Relaxed structures from a DFT study of benzene adsorbed on α-cristobalite SiO2(101) with 2.4 OSiMe3 and 2.4 OH per nm²

They can include metastable forms and reference structures, such as a clean host or a free molecule. Learned potentials proposed many of the starting structures, and made any amorphous part.

A slab (C18H54O64Si36), relaxed in r2SCAN+rVV10 with the first 40 atoms held:
172
Lattice="12.8567 0 0 -2.0524 12.6918 0 0 0 33" pbc="T T F"
H 7.08 2.814 5
H 3.353 5.987 5
H -0.375 9.16 5
H 8.755 12.333 5
H 1.73 0.184 5.474
H 10.859 3.357 5.474
H 7.132 6.53 5.474
H 3.405 9.703 5.474
O 5.86 1.102 6.332
O 2.133 4.275 6.332
O 11.262 7.448 6.332
O 7.535 10.621 6.332
Si 6.589 2.542 6.355
Si 2.862 5.715 6.355
Si -0.866 8.888 6.355
Si 8.264 12.061 6.355
Si 2.254 0.294 6.843
O 9.267 0.518 6.773
Si 11.383 3.467 6.843
O 5.539 3.691 6.773
Si 7.656 6.64 6.843
O 1.812 6.864 6.773
Si 3.929 9.813 6.843
O 10.941 10.037 6.773
O 0 2.816 6.898
O 9.129 5.989 6.898
O 5.402 9.162 6.898
O 1.675 12.335 6.898
Si 5.232 0.017 7.345
O 2.383 1.84 7.29
Si 1.505 3.19 7.345
O 11.512 5.013 7.29
Si 10.634 6.363 7.345
O 7.785 8.186 7.29
Si 6.907 9.536 7.345
O 4.058 11.358 7.29
O 7.806 2.577 7.414
O 4.078 5.75 7.414
O 0.351 8.923 7.414
O 9.48 12.096 7.414
Si 9.104 1.722 7.836
Si 5.377 4.892 7.845
Si 1.649 8.068 7.839
O 10.411 2.671 7.866
O 6.682 5.845 7.865
O 2.957 9.016 7.865
Si 10.779 11.235 7.854
O -0.774 12.191 7.865
O 5.269 0.644 8.834
O 10.671 7.002 8.829
O 6.932 10.154 8.844
O 1.53 3.798 8.852
O 8.888 1.122 9.313
O 5.18 4.295 9.329
O 1.433 7.482 9.323
O 10.597 10.64 9.346
O 9.655 5.048 10.226
O 2.164 11.381 10.221
Si 4.863 0.169 10.32
O 0.53 1.865 10.301
Si 10.28 6.538 10.324
O 5.922 8.2 10.258
Si 6.534 9.693 10.341
Si 1.158 3.352 10.361
O 11.118 0.589 10.64
O 3.659 6.94 10.641
O 7.399 3.777 10.689
Si 9.613 1.152 10.751
Si 5.882 4.311 10.784
Si 2.157 7.51 10.764
O -0.086 10.108 10.782
Si -1.602 10.662 10.827
O 3.75 1.16 10.94
O 9.171 7.534 10.942
O 0.054 4.342 11.008
O 5.419 10.682 10.971
O 6.156 0.219 11.28
Si 12.57 0.879 11.292
O 9.68 2.655 11.35
O 2.461 3.405 11.313
Si 8.887 4.06 11.255
O 11.587 6.584 11.264
Si 5.123 7.214 11.266
O 7.817 9.752 11.312
Si 1.419 10.413 11.291
O 5.914 5.812 11.397
O 2.216 9.009 11.378
O -1.551 12.169 11.42
O 8.764 0.202 11.73
O 5.047 3.337 11.755
O 1.325 6.558 11.754
O 10.38 9.729 11.808
Si 5.343 12.043 11.848
Si 3.676 2.489 11.863
Si -0.049 5.714 11.865
Si 9.026 8.847 11.886
O 12.466 1.483 12.795
O 8.895 4.672 12.756
O 5.053 7.828 12.766
O 1.477 11.062 12.778
H 12.135 2.38 12.907
H 8.447 5.509 12.911
H 4.684 8.709 12.88
H 1.221 11.983 12.897
O 3.447 2.031 13.387
O -0.284 5.394 13.422
O 8.725 8.373 13.381
H -0.096 8.491 13.389
O 5.138 11.703 13.404
H 7.705 2.115 13.56
H 11.091 8.091 13.791
H 6.003 1.796 13.901
H 3.867 5.086 13.919
H -0.885 11.75 13.965
C -0.748 8.104 14.178
H 9.86 0.263 14.3
C 7.012 1.721 14.308
H 0.995 3.713 14.377
H 6.4 9.907 14.364
H 5.289 4.188 14.453
H 6.911 6.074 14.452
H 2.242 6.93 14.476
C 4.251 4.423 14.699
Si -0.169 6.433 14.732
Si 5.412 12.659 14.748
Si 3.275 2.84 14.843
Si 8.112 8.18 14.911
H -0.716 8.822 14.999
C -0.905 11.764 15.049
H 12.162 0.164 15.127
H 0.969 2.102 15.105
C 1.46 3.077 15.13
H 8.537 5.697 15.065
H 5.675 8.494 15.123
C 6.542 9.155 15.14
H 7.079 2.38 15.179
C 7.693 6.382 15.154
C 7.228 12.652 15.176
C 1.593 6.626 15.3
H 0.934 10.683 15.26
H 7.605 11.687 15.514
H 4.25 4.986 15.636
H 2.009 5.725 15.746
C -1.964 12.381 15.705
H 10.596 5.608 15.768
C 0.112 11.16 15.781
H 3.297 11.944 15.783
H 9.735 9.765 15.916
H 9.477 0.692 15.966
H 1.276 3.517 16.114
C 11.643 5.674 16.069
H 1.627 7.42 16.054
C 9.378 8.757 16.145
H 6.56 9.667 16.105
C 4.346 11.934 16.086
H 5.019 1.654 16.173
C 3.942 1.802 16.228
H 7.275 6.253 16.157
H 10.246 8.102 16.195
H 3.457 0.824 16.263
H 11.989 4.661 16.287
H 4.628 10.897 16.275
H 11.694 6.253 16.995
H 4.426 12.485 17.025
H 8.924 8.786 17.14
C 10.847 12.391 17.095
H 3.722 2.305 17.174
C 0.066 11.17 17.171
H 12.072 0.178 17.605
H 0.861 10.704 17.742
C -0.995 11.784 17.828
H -1.03 11.792 18.912

A slab (C18H54O64Si36), relaxed in r2SCAN+rVV10 with the first 40 atoms held:
172
Lattice="12.8567 0 0 -2.0524 12.6918 0 0 0 33" pbc="T T F"
H 7.08 2.814 5
H 3.353 5.987 5
H -0.375 9.16 5
H 8.755 12.333 5
H 1.73 0.184 5.474
H 10.859 3.357 5.474
H 7.132 6.53 5.474
H 3.405 9.703 5.474
O 5.86 1.102 6.332
O 2.133 4.275 6.332
O 11.262 7.448 6.332
O 7.535 10.621 6.332
Si 6.589 2.542 6.355
Si 2.862 5.715 6.355
Si -0.866 8.888 6.355
Si 8.264 12.061 6.355
Si 2.254 0.294 6.843
O 9.267 0.518 6.773
Si 11.383 3.467 6.843
O 5.539 3.691 6.773
Si 7.656 6.64 6.843
O 1.812 6.864 6.773
Si 3.929 9.813 6.843
O 10.941 10.037 6.773
O 0 2.816 6.898
O 9.129 5.989 6.898
O 5.402 9.162 6.898
O 1.675 12.335 6.898
Si 5.232 0.017 7.345
O 2.383 1.84 7.29
Si 1.505 3.19 7.345
O 11.512 5.013 7.29
Si 10.634 6.363 7.345
O 7.785 8.186 7.29
Si 6.907 9.536 7.345
O 4.058 11.358 7.29
O 7.806 2.577 7.414
O 4.078 5.75 7.414
O 0.351 8.923 7.414
O 9.48 12.096 7.414
Si 9.104 1.722 7.835
Si 5.377 4.892 7.846
Si 1.649 8.068 7.84
O 10.411 2.671 7.866
O 6.681 5.845 7.866
O 2.957 9.016 7.866
Si 10.778 11.235 7.855
O -0.774 12.19 7.865
O 5.27 0.643 8.834
O 10.672 7.001 8.829
O 6.93 10.152 8.845
O 1.535 3.794 8.851
O 8.884 1.121 9.31
O 5.181 4.295 9.331
O 1.431 7.481 9.323
O 10.594 10.639 9.346
O 9.591 5.08 10.22
O 2.107 11.414 10.223
Si 4.826 0.194 10.317
O 0.474 1.892 10.304
Si 10.239 6.559 10.32
O 5.86 8.234 10.262
Si 6.498 9.717 10.34
Si 1.121 3.371 10.356
O 11.089 0.571 10.669
O 7.369 3.763 10.74
O 3.626 6.926 10.685
Si 9.595 1.167 10.754
Si 5.86 4.325 10.797
Si 2.131 7.524 10.775
O -0.113 10.096 10.813
Si -1.623 10.671 10.834
O 3.719 1.214 10.897
O 9.135 7.582 10.902
O 5.391 10.734 10.939
O 0.019 4.392 10.953
O 6.098 0.24 11.305
Si 12.545 0.885 11.3
O 9.689 2.68 11.323
O 2.4 3.424 11.341
Si 8.869 4.07 11.262
O 11.522 6.598 11.293
Si 5.098 7.227 11.277
O 7.761 9.768 11.339
Si 1.396 10.427 11.297
O 5.914 5.837 11.384
O 2.213 9.033 11.362
O -1.553 12.185 11.407
O 8.712 0.256 11.74
O 4.991 3.385 11.772
O 1.264 6.606 11.768
O 10.332 9.763 11.817
Si 5.304 12.075 11.846
Si 3.633 2.512 11.86
Si -0.093 5.732 11.856
Si 8.987 8.867 11.882
O 12.451 1.476 12.808
O 8.911 4.673 12.766
O 5.049 7.833 12.782
O 1.467 11.068 12.787
H 12.121 2.371 12.934
H 8.432 5.488 12.945
H 4.674 8.71 12.909
H 1.209 11.986 12.918
O 3.412 2.012 13.372
O -0.31 5.352 13.402
O 8.7 8.358 13.37
O 5.116 11.711 13.399
H -0.135 8.441 13.462
H 7.643 2.137 13.572
H 11.036 8.043 13.795
H 5.947 1.786 13.914
H 3.775 5.058 13.97
H -0.926 11.702 13.985
C -0.818 8.037 14.217
H 9.829 0.349 14.301
C 6.958 1.724 14.319
H 6.801 6.096 14.323
H 6.389 9.922 14.32
H 0.927 3.649 14.38
H 5.207 4.176 14.504
H 2.151 6.873 14.611
C 4.162 4.388 14.742
Si -0.262 6.35 14.745
Si 5.388 12.667 14.745
Si 3.21 2.787 14.843
Si 8.05 8.151 14.883
H 8.366 5.65 15.046
H 0.908 2.018 15.063
C 1.389 2.996 15.12
C 7.546 6.368 15.077
H -0.809 8.732 15.058
C 6.526 9.194 15.118
C -0.923 11.683 15.069
H 12.144 0.077 15.223
H 7.015 2.375 15.196
H 5.634 8.565 15.151
H 0.92 10.596 15.207
C 7.206 12.686 15.163
C 1.472 6.534 15.397
H 7.607 11.716 15.457
H 10.468 5.462 15.636
H 4.139 4.933 15.689
H 1.879 5.62 15.826
C 0.11 11.057 15.76
H 3.292 11.91 15.79
C -1.967 12.279 15.768
H 9.44 0.694 15.985
C 11.494 5.532 16.001
H 7.054 6.253 16.048
H 9.707 9.64 15.971
H 1.194 3.406 16.114
H 6.589 9.739 16.062
C 4.342 11.927 16.091
H 3.406 0.741 16.216
H 4.954 1.6 16.17
C 3.875 1.727 16.212
H 11.845 4.516 16.195
H 1.467 7.3 16.178
H 10.156 7.951 16.202
C 9.313 8.638 16.158
H 4.648 10.899 16.291
H 11.484 6.072 16.951
H 4.413 12.491 17.024
H 8.839 8.648 17.144
H 3.632 2.203 17.167
C 0.095 11.024 17.15
C -1.981 12.246 17.158
H 12.112 0.017 17.702
H 0.903 10.541 17.688
C -0.951 11.617 17.85
H -0.962 11.591 18.933

A slab (C18H54O64Si36), relaxed in r2SCAN+rVV10 with the first 40 atoms held:
172
Lattice="12.8567 0 0 -2.0524 12.6918 0 0 0 33" pbc="T T F"
H 7.08 2.814 5
H 3.353 5.987 5
H -0.375 9.16 5
H 8.755 12.333 5
H 1.73 0.184 5.474
H 10.859 3.357 5.474
H 7.132 6.53 5.474
H 3.405 9.703 5.474
O 5.86 1.102 6.332
O 2.133 4.275 6.332
O 11.262 7.448 6.332
O 7.535 10.621 6.332
Si 6.589 2.542 6.355
Si 2.862 5.715 6.355
Si -0.866 8.888 6.355
Si 8.264 12.061 6.355
Si 2.254 0.294 6.843
O 9.267 0.518 6.773
Si 11.383 3.467 6.843
O 5.539 3.691 6.773
Si 7.656 6.64 6.843
O 1.812 6.864 6.773
Si 3.929 9.813 6.843
O 10.941 10.037 6.773
O 0 2.816 6.898
O 9.129 5.989 6.898
O 5.402 9.162 6.898
O 1.675 12.335 6.898
Si 5.232 0.017 7.345
O 2.383 1.84 7.29
Si 1.505 3.19 7.345
O 11.512 5.013 7.29
Si 10.634 6.363 7.345
O 7.785 8.186 7.29
Si 6.907 9.536 7.345
O 4.058 11.358 7.29
O 7.806 2.577 7.414
O 4.078 5.75 7.414
O 0.351 8.923 7.414
O 9.48 12.096 7.414
Si 9.103 1.722 7.834
Si 5.377 4.892 7.847
Si 1.648 8.068 7.841
O 10.411 2.67 7.866
O 6.681 5.845 7.866
O 2.957 9.015 7.866
Si 10.779 11.235 7.855
O -0.774 12.191 7.865
O 5.269 0.642 8.833
O 1.542 3.797 8.848
O 10.673 6.997 8.831
O 6.926 10.152 8.846
O 8.871 1.123 9.308
O 5.181 4.297 9.334
O 1.429 7.482 9.325
O 10.597 10.638 9.347
O 9.589 5.074 10.219
O 2.12 11.412 10.24
Si 4.833 0.195 10.319
O 0.485 1.884 10.288
Si 1.123 3.367 10.349
Si 10.239 6.553 10.322
O 5.859 8.233 10.263
Si 6.498 9.716 10.343
O 11.089 0.576 10.634
Si 9.594 1.165 10.745
O 7.365 3.764 10.75
O 3.623 6.925 10.686
Si 5.855 4.327 10.803
Si 2.127 7.52 10.779
O -0.109 10.111 10.823
Si -1.623 10.673 10.836
O 3.724 1.215 10.895
O 0.016 4.387 10.935
O 9.136 7.576 10.905
O 5.393 10.73 10.951
O 6.112 0.251 11.297
Si 12.539 0.889 11.281
O 9.687 2.676 11.322
O 2.396 3.423 11.341
Si 8.868 4.067 11.264
O 11.52 6.589 11.298
Si 5.095 7.229 11.279
O 7.766 9.765 11.335
Si 1.401 10.426 11.31
O 5.91 5.839 11.39
O 2.208 9.026 11.369
O -1.568 12.187 11.413
O 8.726 0.248 11.738
O 4.984 3.39 11.779
O 1.261 6.597 11.769
O 10.339 9.756 11.816
Si 5.31 12.079 11.847
Si 3.629 2.511 11.86
Si -0.093 5.718 11.851
Si 8.991 8.863 11.882
O 12.42 1.499 12.779
O 8.92 4.671 12.767
O 5.046 7.839 12.783
O 1.479 11.056 12.805
H 12.081 2.392 12.891
H 4.659 8.711 12.907
H 1.212 11.97 12.946
H 8.405 5.461 12.959
O 3.397 1.999 13.367
O -0.307 5.307 13.389
O 8.706 8.362 13.374
O 5.111 11.732 13.402
H 7.572 2.158 13.536
H -0.122 8.376 13.56
H 11.027 8.005 13.806
H 5.889 1.794 13.921
H -0.877 11.402 13.92
H 3.657 5.039 13.994
H 6.709 6.134 14.178
H 9.795 0.481 14.297
C 6.909 1.748 14.303
C -0.847 7.964 14.27
H 6.407 9.947 14.272
H 0.851 3.547 14.398
H 5.114 4.199 14.528
Si 7.425 0.011 14.74
Si 3.159 2.747 14.846
C 4.062 4.377 14.764
Si -0.339 6.252 14.769
H 2.075 6.783 14.813
Si 8.006 8.129 14.86
H 10.015 12.545 14.867
H 0.882 1.896 15.029
H 8.203 5.617 15.005
C 7.412 6.367 14.984
C -0.968 11.512 14.994
C 9.242 0.073 15.148
C 1.331 2.887 15.12
H -0.862 8.632 15.132
C 6.539 9.249 15.098
H 6.98 2.411 15.17
H 5.621 8.665 15.187
H 0.889 10.522 15.406
H 7.624 11.798 15.402
H 10.343 5.322 15.478
C 1.349 6.405 15.537
C 10.772 12.142 15.528
H 4.019 4.915 15.714
C 0.021 11.011 15.834
H 3.305 11.894 15.804
C 11.341 5.38 15.915
H 1.731 5.473 15.948
H 6.849 6.261 15.917
H 9.405 0.747 15.995
H 6.658 9.832 16.012
H 1.117 3.258 16.125
H 11.688 4.356 16.08
H 9.683 9.498 16.067
C 4.354 11.951 16.101
H 3.425 0.681 16.172
H 4.936 1.607 16.176
C 3.851 1.687 16.202
H 10.075 7.782 16.207
C 9.256 8.499 16.186
H 4.695 10.938 16.317
H 1.289 7.133 16.352
H 11.265 5.869 16.888
C 10.639 12.268 16.907
H 4.409 12.533 17.024
H 3.57 2.125 17.165
H 8.757 8.465 17.159
C -0.113 11.136 17.213
H 11.819 0.067 17.323
C -1.232 11.764 17.75
H 0.659 10.749 17.87
H -1.335 11.862 18.824

A slab (C18H54O64Si36), relaxed in r2SCAN+rVV10 with the first 40 atoms held:
172
Lattice="12.8567 0 0 -2.0524 12.6918 0 0 0 33" pbc="T T F"
H 7.08 2.814 5
H 3.353 5.987 5
H -0.375 9.16 5
H 8.755 12.333 5
H 1.73 0.184 5.474
H 10.859 3.357 5.474
H 7.132 6.53 5.474
H 3.405 9.703 5.474
O 5.86 1.102 6.332
O 2.133 4.275 6.332
O 11.262 7.448 6.332
O 7.535 10.621 6.332
Si 6.589 2.542 6.355
Si 2.862 5.715 6.355
Si -0.866 8.888 6.355
Si 8.264 12.061 6.355
Si 2.254 0.294 6.843
O 9.267 0.518 6.773
Si 11.383 3.467 6.843
O 5.539 3.691 6.773
Si 7.656 6.64 6.843
O 1.812 6.864 6.773
Si 3.929 9.813 6.843
O 10.941 10.037 6.773
O 0 2.816 6.898
O 9.129 5.989 6.898
O 5.402 9.162 6.898
O 1.675 12.335 6.898
Si 5.232 0.017 7.345
O 2.383 1.84 7.29
Si 1.505 3.19 7.345
O 11.512 5.013 7.29
Si 10.634 6.363 7.345
O 7.785 8.186 7.29
Si 6.907 9.536 7.345
O 4.058 11.358 7.29
O 7.806 2.577 7.414
O 4.078 5.75 7.414
O 0.351 8.923 7.414
O 9.48 12.096 7.414
Si 9.103 1.722 7.835
Si 5.377 4.892 7.846
Si 1.648 8.067 7.841
O 10.411 2.67 7.866
O 6.681 5.845 7.865
O 2.957 9.015 7.865
Si 10.778 11.235 7.854
O -0.774 12.19 7.865
O 5.269 0.646 8.832
O 10.67 7 8.83
O 6.924 10.153 8.845
O 1.536 3.796 8.85
O 8.881 1.124 9.312
O 5.181 4.296 9.333
O 1.432 7.481 9.326
O 10.596 10.637 9.345
O 9.661 5.036 10.22
O 2.178 11.375 10.224
Si 4.871 0.167 10.319
O 0.545 1.852 10.302
Si 10.281 6.527 10.324
O 5.923 8.195 10.263
Si 6.536 9.689 10.344
Si 1.163 3.343 10.357
O 11.121 0.594 10.613
O 3.655 6.941 10.646
Si 9.616 1.149 10.745
O 7.398 3.781 10.699
Si 5.878 4.31 10.791
Si 2.151 7.506 10.771
O -0.082 10.115 10.775
Si -1.603 10.654 10.826
O 3.756 1.155 10.939
O 9.168 7.516 10.948
O 0.054 4.334 10.99
O 5.424 10.672 10.992
O 6.171 0.222 11.267
Si 12.567 0.873 11.285
O 2.464 3.404 11.31
Si 8.891 4.055 11.256
O 11.588 6.575 11.264
Si 5.119 7.214 11.271
O 7.829 9.746 11.302
Si 1.422 10.413 11.291
O 9.678 2.649 11.352
O 5.906 5.81 11.408
O 2.208 9.004 11.386
O -1.566 12.158 11.427
O 8.78 0.19 11.725
O 5.046 3.333 11.762
O 1.321 6.549 11.76
O 10.39 9.705 11.803
Si 5.35 12.046 11.85
Si 3.674 2.482 11.863
Si -0.05 5.698 11.859
Si 9.029 8.835 11.884
O 12.444 1.479 12.785
O 8.912 4.674 12.754
O 5.051 7.833 12.769
O 1.476 11.064 12.778
H 12.115 2.377 12.894
H 8.435 5.495 12.912
H 4.676 8.712 12.879
H 1.224 11.986 12.896
O 3.428 2.01 13.38
O -0.289 5.338 13.405
O 8.719 8.373 13.382
O 5.134 11.733 13.41
H 7.634 2.151 13.532
H -0.121 8.417 13.506
H 11.042 8.024 13.805
H 5.947 1.804 13.915
H 3.721 5.058 13.953
H -0.892 11.655 13.957
H 6.756 6.126 14.24
C -0.82 8.009 14.244
H 9.84 0.432 14.298
C 6.965 1.751 14.3
H 6.414 9.94 14.292
H 0.905 3.607 14.386
H 5.173 4.211 14.49
Si 7.46 0.011 14.744
C 4.125 4.405 14.731
H 2.134 6.84 14.717
Si 3.205 2.787 14.846
Si -0.282 6.314 14.764
Si 8.036 8.142 14.876
H 0.92 1.966 15.044
H 8.283 5.633 15.013
C 7.481 6.37 15.023
C -0.917 11.646 15.041
H 12.133 0.017 15.138
C 1.379 2.953 15.118
H -0.823 8.696 15.091
C 6.541 9.228 15.106
C 9.279 0.044 15.153
H 7.04 2.419 15.163
H 5.634 8.625 15.162
H 0.937 10.587 15.234
H 7.641 11.763 15.416
C 1.429 6.485 15.473
H 10.422 5.407 15.575
H 4.096 4.96 15.671
C 10.869 12.232 15.707
C 0.108 11.042 15.763
H 3.324 11.936 15.807
H 1.822 5.563 15.898
H 9.456 0.722 15.994
C 11.438 5.469 15.969
H 6.952 6.257 15.975
H 9.697 9.569 16.039
H 6.628 9.794 16.035
H 1.17 3.343 16.117
H 11.785 4.448 16.145
C 4.375 11.97 16.105
H 3.442 0.747 16.219
H 4.971 1.64 16.18
C 3.889 1.744 16.219
H 10.123 7.865 16.211
C 9.289 8.564 16.183
H 1.398 7.236 16.269
H 4.693 10.949 16.319
H 11.403 5.982 16.932
H 4.442 12.549 17.028
C 10.82 12.211 17.097
H 3.632 2.212 17.174
H 8.802 8.542 17.163
C 0.058 11.021 17.152
H 9.984 12.666 17.616
H 0.857 10.553 17.716
C -1.015 11.604 17.82
H -1.054 11.586 18.903
